Relaxed structures from a DFT study of H at the coincidence interface of Cu(111) with two sheets of graphene

They can include metastable forms and reference structures, such as a clean host or a free molecule. Learned potentials proposed many of the starting structures, and made any amorphous part.

A periodic cell (C52Cu84H), relaxed in r2SCAN+rVV10 with the first 38 atoms held:
137
Lattice="7.5521 4.3602 0 -7.5521 4.3602 0 0 0 22.0995" pbc="T T T"
C -0.976 0.972 15.995
C 1.734 1.643 15.992
C 3.09 1.979 15.993
C -0.589 2.314 15.988
C 0.766 2.649 15.987
C -2.912 2.985 15.992
C -1.557 3.321 15.987
C 3.477 3.32 15.992
C -5.236 3.655 15.992
C 4.833 3.656 15.995
C -3.881 3.991 15.993
C 1.154 3.991 15.98
C 2.509 4.326 15.987
C -6.204 4.662 15.993
C -1.17 4.662 15.98
C 0.186 4.997 15.978
C 5.22 4.997 15.995
C -3.493 5.333 15.992
C -2.138 5.668 15.987
C 2.897 5.668 15.988
C 4.252 6.003 15.995
C 0.573 6.339 15.98
C 1.929 6.674 15.987
C -1.75 7.01 15.988
C -0.395 7.345 15.987
C -0.008 8.686 15.992
Cu -1.072 1.363 19.25
Cu 5.219 3.543 19.25
Cu 3.962 5.725 19.25
Cu 1.446 1.365 19.251
Cu -4.851 3.544 19.251
Cu -2.331 3.541 19.253
Cu 0.188 3.544 19.256
Cu 2.705 3.545 19.253
Cu -3.59 5.722 19.251
Cu -1.074 5.722 19.256
Cu 1.443 5.726 19.256
Cu 0.183 7.905 19.253
Cu -2.329 2.092 1.228
Cu 0.19 2.094 1.231
Cu 2.709 2.094 1.228
Cu -6.104 4.273 1.228
Cu -3.584 4.272 1.228
Cu -1.068 4.274 1.23
Cu 1.448 4.271 1.23
Cu 3.969 4.272 1.228
Cu 6.485 4.276 1.228
Cu -2.325 6.453 1.23
Cu 0.193 6.453 1.23
Cu 2.708 6.451 1.231
Cu -1.071 1.368 3.282
Cu 1.449 1.366 3.276
Cu -4.844 3.545 3.276
Cu -2.325 3.544 3.282
Cu 0.188 3.548 3.284
Cu 2.709 3.547 3.283
Cu 5.23 3.547 3.282
Cu -3.584 5.726 3.276
Cu -1.065 5.728 3.283
Cu 1.45 5.722 3.283
Cu 3.967 5.722 3.282
Cu 0.189 7.905 3.282
Cu 0.187 0.641 5.325
Cu -3.588 2.814 5.325
Cu -1.067 2.818 5.345
Cu 1.445 2.819 5.326
Cu 3.971 2.819 5.326
Cu -4.844 4.999 5.321
Cu -2.324 5.001 5.327
Cu 0.191 4.998 5.342
Cu 2.707 4.999 5.345
Cu 5.225 4.999 5.339
Cu -1.07 7.177 5.346
Cu 1.449 7.175 5.326
Cu -2.327 2.095 7.379
Cu 0.206 2.089 7.396
Cu 2.713 2.097 7.358
Cu -6.101 4.273 7.356
Cu -3.579 4.273 7.358
Cu -1.066 4.277 7.383
Cu 1.453 4.271 7.383
Cu 3.973 4.27 7.379
Cu 6.492 4.278 7.378
Cu -2.332 6.447 7.396
Cu 0.199 6.455 7.382
Cu 2.712 6.466 7.396
Cu -1.063 1.367 9.411
Cu 1.449 1.372 9.429
Cu -4.84 3.541 9.429
Cu -2.309 3.539 9.405
Cu 5.231 3.549 9.41
Cu 0.198 3.55 9.419
Cu 2.715 3.563 9.406
Cu -3.573 5.731 9.432
Cu -1.062 5.725 9.417
Cu 1.452 5.728 9.418
Cu 3.974 5.728 9.412
Cu 0.182 7.901 9.404
H -4.837 5.002 10.306
C 0.333 1.324 12.733
C -1.991 1.995 12.712
C -0.635 2.33 12.713
C -4.315 2.667 12.735
C -2.959 3.002 12.726
C 2.075 3.001 12.73
C 3.431 3.337 12.724
C -0.248 3.672 12.703
C 1.107 4.007 12.704
C 6.142 4.007 12.71
C -2.572 4.344 12.732
C 7.498 4.343 12.725
C -1.216 4.679 12.705
C 3.818 4.679 12.71
C 5.174 5.014 12.712
C 1.495 5.349 12.702
C 2.85 5.685 12.713
C -0.829 6.02 12.702
C 0.527 6.355 12.704
C -3.153 6.69 12.733
C -1.798 7.026 12.712
C 0.914 7.697 12.73
C 1.689 1.659 12.761
C -5.283 3.673 12.763
C -4.896 5.014 12.789
C -3.541 5.349 12.764
Cu 0.187 0.638 21.282
Cu -3.592 2.816 21.282
Cu -1.074 2.816 21.285
Cu 1.445 2.816 21.284
Cu 3.963 2.815 21.282
Cu -4.849 4.997 21.285
Cu -2.333 4.997 21.284
Cu 0.186 4.997 21.285
Cu 2.703 4.996 21.284
Cu 5.221 4.997 21.28
Cu -1.072 7.178 21.285
Cu 1.445 7.178 21.284

A slab (C52Cu84H), relaxed in r2SCAN+rVV10 with the first 38 atoms held:
137
Lattice="7.5521 4.3602 0 -7.5521 4.3602 0 0 0 31.86" pbc="T T F"
C -0.976 0.972 9.832
C 1.734 1.643 9.83
C 3.09 1.979 9.83
C -0.589 2.314 9.825
C 0.766 2.649 9.824
C -2.912 2.985 9.829
C -1.557 3.321 9.824
C 3.477 3.32 9.829
C -5.236 3.655 9.83
C 4.833 3.656 9.832
C -3.881 3.991 9.83
C 1.154 3.991 9.818
C 2.509 4.326 9.824
C -6.204 4.662 9.83
C -1.17 4.662 9.818
C 0.186 4.997 9.815
C 5.22 4.997 9.832
C -3.493 5.333 9.83
C -2.138 5.668 9.824
C 2.897 5.668 9.825
C 4.252 6.003 9.832
C 0.573 6.339 9.818
C 1.929 6.674 9.824
C -1.75 7.01 9.825
C -0.395 7.345 9.824
C -0.008 8.686 9.829
Cu -1.072 1.363 13.087
Cu 1.446 1.365 13.088
Cu -4.851 3.544 13.088
Cu -2.331 3.541 13.09
Cu 0.188 3.544 13.093
Cu 2.705 3.545 13.09
Cu 5.219 3.543 13.087
Cu -3.59 5.722 13.088
Cu -1.074 5.722 13.093
Cu 1.443 5.726 13.093
Cu 3.962 5.725 13.087
Cu 0.183 7.905 13.09
C 0.019 0.03 6.467
C 0.406 1.372 6.467
C 1.762 1.707 6.467
C -1.918 2.043 6.467
C -0.562 2.378 6.467
C -4.241 2.714 6.467
C -2.886 3.049 6.467
C 2.149 3.049 6.466
C 3.504 3.385 6.467
C -5.21 3.72 6.467
C -0.175 3.72 6.465
C 1.181 4.055 6.465
C 6.215 4.055 6.467
C -2.499 4.391 6.466
C -1.143 4.726 6.465
C 3.892 4.726 6.467
C -4.822 5.061 6.467
C 5.247 5.061 6.468
C -3.467 5.397 6.467
C 1.568 5.397 6.465
C 2.923 5.732 6.467
C -0.756 6.068 6.465
C 0.6 6.403 6.465
C -3.08 6.738 6.467
C -1.724 7.074 6.467
C 0.987 7.745 6.467
Cu 0.185 0.637 15.126
Cu -3.591 2.817 15.127
Cu -1.073 2.817 15.126
Cu 1.444 2.817 15.127
Cu 3.961 2.816 15.126
Cu -4.849 4.997 15.125
Cu -2.332 4.997 15.127
Cu 0.185 4.997 15.132
Cu 2.703 4.998 15.126
Cu 5.22 4.997 15.123
Cu -1.075 7.177 15.126
Cu 1.444 7.177 15.127
Cu -2.326 2.092 17.176
Cu 0.19 2.092 17.178
Cu 2.706 2.093 17.176
Cu -6.103 4.273 17.177
Cu -3.586 4.275 17.176
Cu -1.07 4.272 17.177
Cu 1.45 4.272 17.177
Cu 3.966 4.274 17.176
Cu 6.482 4.272 17.176
Cu -2.328 6.454 17.178
Cu 0.19 6.455 17.177
Cu 2.708 6.454 17.177
Cu -1.068 1.364 19.235
Cu 1.448 1.364 19.235
Cu -4.843 3.547 19.235
Cu -2.33 3.545 19.235
Cu 0.19 3.547 19.23
Cu 2.71 3.545 19.236
Cu 5.223 3.548 19.235
Cu -3.588 5.728 19.235
Cu -1.069 5.727 19.231
Cu 1.449 5.727 19.231
Cu 3.968 5.729 19.234
Cu 0.19 7.91 19.236
Cu 0.189 0.645 21.302
Cu -3.591 2.817 21.303
Cu -1.069 2.818 21.285
Cu 1.447 2.818 21.286
Cu 3.97 2.817 21.302
Cu -4.846 5.001 21.294
Cu -2.329 5.001 21.285
Cu 0.19 5 21.285
Cu 2.708 5.002 21.286
Cu 5.224 4.999 21.294
Cu -1.071 7.18 21.286
Cu 1.45 7.18 21.286
Cu -2.321 2.096 23.338
Cu 2.71 2.096 23.34
Cu -6.099 4.275 23.34
Cu -3.581 4.277 23.338
Cu -1.066 4.275 23.331
Cu 1.453 4.276 23.333
Cu 3.969 4.277 23.339
Cu 6.487 4.274 23.34
Cu 0.194 6.456 23.333
Cu 0.194 2.116 23.365
Cu -2.306 6.446 23.365
Cu 2.694 6.446 23.364
Cu -1.069 1.373 25.377
Cu 1.456 1.373 25.379
Cu -4.846 3.55 25.375
Cu -2.342 3.538 25.366
Cu 2.729 3.538 25.369
Cu 5.234 3.55 25.379
Cu 0.193 3.554 25.428
Cu -3.581 5.724 25.377
Cu -1.061 5.727 25.428
Cu 1.45 5.728 25.431
Cu 3.967 5.724 25.375
Cu 0.193 7.93 25.369
H 0.194 5.003 26.374

A slab (C52Cu84H), relaxed in r2SCAN+rVV10 with the first 38 atoms held:
137
Lattice="7.5521 4.3602 0 -7.5521 4.3602 0 0 0 31.86" pbc="T T F"
C -0.976 0.972 9.832
C 1.734 1.643 9.83
C 3.09 1.979 9.83
C -0.589 2.314 9.825
C 0.766 2.649 9.824
C -2.912 2.985 9.829
C -1.557 3.321 9.824
C 3.477 3.32 9.829
C -5.236 3.655 9.83
C 4.833 3.656 9.832
C -3.881 3.991 9.83
C 1.154 3.991 9.818
C 2.509 4.326 9.824
C -6.204 4.662 9.83
C -1.17 4.662 9.818
C 0.186 4.997 9.815
C 5.22 4.997 9.832
C -3.493 5.333 9.83
C -2.138 5.668 9.824
C 2.897 5.668 9.825
C 4.252 6.003 9.832
C 0.573 6.339 9.818
C 1.929 6.674 9.824
C -1.75 7.01 9.825
C -0.395 7.345 9.824
C -0.008 8.686 9.829
Cu -1.072 1.363 13.087
Cu 1.446 1.365 13.088
Cu -4.851 3.544 13.088
Cu -2.331 3.541 13.09
Cu 0.188 3.544 13.093
Cu 2.705 3.545 13.09
Cu 5.219 3.543 13.087
Cu -3.59 5.722 13.088
Cu -1.074 5.722 13.093
Cu 1.443 5.726 13.093
Cu 3.962 5.725 13.087
Cu 0.183 7.905 13.09
C 0.299 1.3 6.467
C 1.655 1.635 6.467
C -2.024 1.971 6.467
C -0.669 2.306 6.466
C -4.348 2.641 6.467
C -2.993 2.977 6.467
C 2.042 2.977 6.466
C 3.398 3.312 6.467
C -5.316 3.648 6.467
C -0.282 3.648 6.465
C 1.074 3.983 6.465
C 6.109 3.983 6.467
C -2.605 4.318 6.466
C 7.464 4.318 6.467
C -1.25 4.654 6.465
C 3.785 4.654 6.467
C -4.929 4.989 6.467
C 5.14 4.989 6.468
C -3.574 5.325 6.467
C 1.461 5.324 6.465
C 2.817 5.66 6.466
C -0.863 5.995 6.465
C 0.493 6.331 6.465
C -3.186 6.666 6.467
C -1.831 7.002 6.466
C 0.88 7.672 6.466
Cu 0.186 0.638 15.126
Cu -3.592 2.816 15.125
Cu -1.074 2.816 15.126
Cu 1.444 2.817 15.127
Cu 3.961 2.817 15.127
Cu -4.849 4.997 15.125
Cu -2.333 4.995 15.128
Cu 0.184 4.997 15.129
Cu 2.702 4.997 15.126
Cu 5.22 4.996 15.124
Cu -1.073 7.178 15.128
Cu 1.444 7.178 15.127
Cu -2.328 2.091 17.176
Cu 0.19 2.094 17.177
Cu 2.707 2.093 17.177
Cu -6.103 4.274 17.177
Cu -3.587 4.272 17.177
Cu -1.068 4.272 17.178
Cu 1.448 4.274 17.178
Cu 3.966 4.274 17.177
Cu 6.484 4.275 17.177
Cu -2.327 6.453 17.175
Cu 0.191 6.453 17.178
Cu 2.708 6.452 17.177
Cu -1.068 1.367 19.237
Cu 1.448 1.366 19.237
Cu -4.846 3.546 19.237
Cu -2.327 3.544 19.23
Cu 0.191 3.545 19.238
Cu 2.706 3.547 19.23
Cu 5.225 3.546 19.231
Cu -3.587 5.726 19.231
Cu -1.068 5.726 19.232
Cu 1.45 5.726 19.238
Cu 3.966 5.728 19.237
Cu 0.192 7.908 19.231
Cu 0.187 0.636 21.296
Cu -3.586 2.822 21.295
Cu -1.069 2.823 21.295
Cu 1.452 2.818 21.295
Cu 3.963 2.821 21.283
Cu -4.845 4.999 21.292
Cu -2.328 4.996 21.283
Cu 0.19 4.999 21.293
Cu 2.71 4.997 21.295
Cu 5.225 4.999 21.292
Cu -1.065 7.181 21.283
Cu 1.445 7.179 21.296
Cu -2.323 2.095 23.339
Cu 0.194 2.096 23.335
Cu -6.099 4.275 23.338
Cu 1.453 4.275 23.339
Cu -2.323 6.455 23.309
Cu 2.712 6.455 23.335
Cu 2.724 2.092 23.355
Cu -3.578 4.286 23.355
Cu -1.068 4.286 23.356
Cu 3.978 4.267 23.355
Cu 6.48 4.266 23.355
Cu 0.183 6.453 23.355
Cu -1.064 1.363 25.373
Cu 1.456 1.371 25.373
Cu -4.836 3.55 25.373
Cu -2.324 3.524 25.378
Cu 0.189 3.549 25.376
Cu 5.229 3.538 25.427
Cu 2.691 3.56 25.378
Cu -3.574 5.733 25.429
Cu -1.073 5.733 25.427
Cu 1.449 5.731 25.374
Cu 3.968 5.723 25.376
Cu 0.215 7.921 25.376
H -2.323 6.455 26.384

A slab (C52Cu84H), relaxed in r2SCAN+rVV10 with the first 38 atoms held:
137
Lattice="7.5521 4.3602 0 -7.5521 4.3602 0 0 0 31.86" pbc="T T F"
C -0.976 0.972 9.832
C 1.734 1.643 9.83
C 3.09 1.979 9.83
C -0.589 2.314 9.825
C 0.766 2.649 9.824
C -2.912 2.985 9.829
C -1.557 3.321 9.824
C 3.477 3.32 9.829
C -5.236 3.655 9.83
C 4.833 3.656 9.832
C -3.881 3.991 9.83
C 1.154 3.991 9.818
C 2.509 4.326 9.824
C -6.204 4.662 9.83
C -1.17 4.662 9.818
C 0.186 4.997 9.815
C 5.22 4.997 9.832
C -3.493 5.333 9.83
C -2.138 5.668 9.824
C 2.897 5.668 9.825
C 4.252 6.003 9.832
C 0.573 6.339 9.818
C 1.929 6.674 9.824
C -1.75 7.01 9.825
C -0.395 7.345 9.824
C -0.008 8.686 9.829
Cu -1.072 1.363 13.087
Cu 1.446 1.365 13.088
Cu -4.851 3.544 13.088
Cu -2.331 3.541 13.09
Cu 0.188 3.544 13.093
Cu 2.705 3.545 13.09
Cu 5.219 3.543 13.087
Cu -3.59 5.722 13.088
Cu -1.074 5.722 13.093
Cu 1.443 5.726 13.093
Cu 3.962 5.725 13.087
Cu 0.183 7.905 13.09
H 1.186 4.031 4.821
C 1.184 4.031 5.941
C 2.17 3.007 6.329
C -0.196 3.69 6.328
C 1.578 5.397 6.328
C 0.409 1.347 6.422
C 1.773 1.689 6.441
C -0.565 2.362 6.425
C 3.505 3.351 6.425
C -1.139 4.693 6.438
C 3.896 4.703 6.422
C 2.918 5.713 6.44
C -0.754 6.044 6.42
C 0.612 6.381 6.423
C 0.022 0.014 6.485
C -1.918 2.02 6.514
C 6.219 4.031 6.484
C 5.243 5.034 6.486
C -3.075 6.711 6.513
C -1.714 7.046 6.484
C 0.993 7.724 6.513
C -4.243 2.692 6.554
C -2.884 3.024 6.559
C -5.207 3.698 6.559
C -2.494 4.362 6.554
C -4.815 5.041 6.555
C -3.462 5.372 6.559
Cu 0.185 0.637 15.125
Cu -3.592 2.816 15.125
Cu -1.074 2.816 15.126
Cu 1.445 2.817 15.127
Cu 3.962 2.816 15.125
Cu -4.85 4.997 15.125
Cu -2.333 4.996 15.127
Cu 0.185 4.997 15.129
Cu 2.703 4.997 15.126
Cu 5.22 4.997 15.123
Cu -1.074 7.177 15.126
Cu 1.443 7.178 15.127
Cu -2.328 2.093 17.176
Cu 0.19 2.093 17.176
Cu 2.708 2.093 17.176
Cu -6.104 4.274 17.176
Cu -3.587 4.273 17.176
Cu -1.069 4.273 17.177
Cu 1.449 4.273 17.177
Cu 3.966 4.273 17.176
Cu 6.483 4.273 17.176
Cu -2.327 6.453 17.176
Cu 0.19 6.454 17.177
Cu 2.707 6.453 17.176
Cu -1.07 1.366 19.233
Cu 1.448 1.366 19.233
Cu -4.846 3.546 19.233
Cu -2.328 3.546 19.233
Cu 0.189 3.546 19.233
Cu 2.707 3.546 19.233
Cu 5.224 3.546 19.233
Cu -3.587 5.726 19.233
Cu -1.07 5.726 19.233
Cu 1.448 5.726 19.233
Cu 3.965 5.726 19.233
Cu 0.189 7.906 19.233
Cu 0.189 0.639 21.29
Cu -3.587 2.819 21.29
Cu -1.07 2.819 21.29
Cu 1.448 2.819 21.291
Cu 3.965 2.819 21.29
Cu -4.846 4.999 21.29
Cu -2.328 4.999 21.291
Cu 0.189 4.999 21.291
Cu 2.706 4.999 21.29
Cu 5.224 4.999 21.29
Cu -1.07 7.179 21.29
Cu 1.448 7.179 21.291
Cu -2.324 2.095 23.342
Cu 0.194 2.095 23.342
Cu 2.711 2.095 23.342
Cu -6.1 4.275 23.342
Cu -3.582 4.275 23.342
Cu -1.065 4.275 23.342
Cu 1.453 4.275 23.342
Cu 3.97 4.275 23.342
Cu 6.487 4.275 23.342
Cu -2.323 6.455 23.342
Cu 0.194 6.455 23.342
Cu 2.711 6.455 23.342
Cu -1.066 1.368 25.38
Cu 1.452 1.368 25.38
Cu -4.842 3.548 25.38
Cu -2.324 3.548 25.38
Cu 0.193 3.548 25.38
Cu 2.71 3.548 25.38
Cu 5.228 3.548 25.38
Cu -3.583 5.728 25.38
Cu -1.066 5.728 25.38
Cu 1.452 5.728 25.38
Cu 3.969 5.728 25.38
Cu 0.193 7.908 25.38

A slab (C52Cu84), relaxed in r2SCAN+rVV10 with the first 38 atoms held:
136
Lattice="7.5521 4.3602 0 -7.5521 4.3602 0 0 0 31.86" pbc="T T F"
C -0.976 0.972 9.832
C 1.734 1.643 9.83
C 3.09 1.979 9.83
C -0.589 2.314 9.825
C 0.766 2.649 9.824
C -2.912 2.985 9.829
C -1.557 3.321 9.824
C 3.477 3.32 9.829
C -5.236 3.655 9.83
C 4.833 3.656 9.832
C -3.881 3.991 9.83
C 1.154 3.991 9.818
C 2.509 4.326 9.824
C -6.204 4.662 9.83
C -1.17 4.662 9.818
C 0.186 4.997 9.815
C 5.22 4.997 9.832
C -3.493 5.333 9.83
C -2.138 5.668 9.824
C 2.897 5.668 9.825
C 4.252 6.003 9.832
C 0.573 6.339 9.818
C 1.929 6.674 9.824
C -1.75 7.01 9.825
C -0.395 7.345 9.824
C -0.008 8.686 9.829
Cu -1.072 1.363 13.087
Cu 1.446 1.365 13.088
Cu -4.851 3.544 13.088
Cu -2.331 3.541 13.09
Cu 0.188 3.544 13.093
Cu 2.705 3.545 13.09
Cu 5.219 3.543 13.087
Cu -3.59 5.722 13.088
Cu -1.074 5.722 13.093
Cu 1.443 5.726 13.093
Cu 3.962 5.725 13.087
Cu 0.183 7.905 13.09
C 0.281 1.394 6.467
C 1.636 1.73 6.467
C -2.043 2.065 6.468
C -0.688 2.401 6.467
C -4.367 2.736 6.467
C -3.011 3.071 6.468
C 2.023 3.071 6.466
C 3.379 3.407 6.467
C -5.335 3.742 6.467
C -0.3 3.742 6.465
C 1.055 4.077 6.465
C 6.09 4.077 6.467
C -2.624 4.413 6.467
C 7.445 4.413 6.467
C -1.269 4.748 6.466
C 3.766 4.748 6.467
C -4.948 5.084 6.467
C 5.122 5.084 6.468
C -3.592 5.419 6.468
C 1.442 5.419 6.464
C 2.798 5.755 6.466
C -0.881 6.09 6.465
C 0.474 6.425 6.465
C -3.205 6.761 6.467
C -1.85 7.096 6.467
C 0.861 7.767 6.466
Cu 0.185 0.637 15.126
Cu -3.592 2.816 15.126
Cu -1.074 2.816 15.127
Cu 1.445 2.816 15.127
Cu 3.962 2.816 15.126
Cu -4.85 4.997 15.126
Cu -2.333 4.996 15.127
Cu 0.185 4.997 15.129
Cu 2.703 4.997 15.127
Cu 5.22 4.997 15.124
Cu -1.074 7.177 15.127
Cu 1.443 7.178 15.127
Cu -2.328 2.092 17.176
Cu 0.19 2.093 17.177
Cu 2.708 2.092 17.177
Cu -6.103 4.273 17.177
Cu -3.586 4.272 17.177
Cu -1.069 4.272 17.178
Cu 1.449 4.273 17.178
Cu 3.967 4.272 17.176
Cu 6.484 4.273 17.176
Cu -2.327 6.453 17.177
Cu 0.19 6.453 17.178
Cu 2.707 6.453 17.177
Cu -1.069 1.365 19.234
Cu 1.448 1.365 19.234
Cu -4.845 3.545 19.234
Cu -2.328 3.545 19.234
Cu 0.19 3.545 19.234
Cu 2.707 3.545 19.234
Cu 5.224 3.545 19.234
Cu -3.586 5.725 19.234
Cu -1.069 5.725 19.234
Cu 1.448 5.725 19.234
Cu 3.965 5.725 19.234
Cu 0.189 7.906 19.234
Cu 0.189 0.638 21.291
Cu -3.587 2.818 21.291
Cu -1.069 2.818 21.291
Cu 1.448 2.818 21.291
Cu 3.966 2.818 21.291
Cu -4.845 4.998 21.291
Cu -2.328 4.998 21.291
Cu 0.19 4.998 21.291
Cu 2.707 4.998 21.291
Cu 5.224 4.998 21.291
Cu -1.069 7.179 21.291
Cu 1.448 7.179 21.291
Cu -2.323 2.094 23.343
Cu 0.194 2.094 23.343
Cu 2.712 2.094 23.343
Cu -6.099 4.274 23.343
Cu -3.582 4.274 23.343
Cu -1.064 4.274 23.343
Cu 1.453 4.274 23.343
Cu 3.97 4.274 23.343
Cu 6.488 4.274 23.343
Cu -2.323 6.454 23.343
Cu 0.194 6.454 23.343
Cu 2.712 6.454 23.343
Cu -1.065 1.367 25.381
Cu 1.452 1.367 25.381
Cu -4.841 3.547 25.381
Cu -2.324 3.547 25.381
Cu 0.193 3.547 25.381
Cu 2.711 3.547 25.381
Cu 5.228 3.547 25.381
Cu -3.583 5.727 25.381
Cu -1.065 5.727 25.381
Cu 1.452 5.727 25.381
Cu 3.969 5.727 25.381
Cu 0.193 7.907 25.381
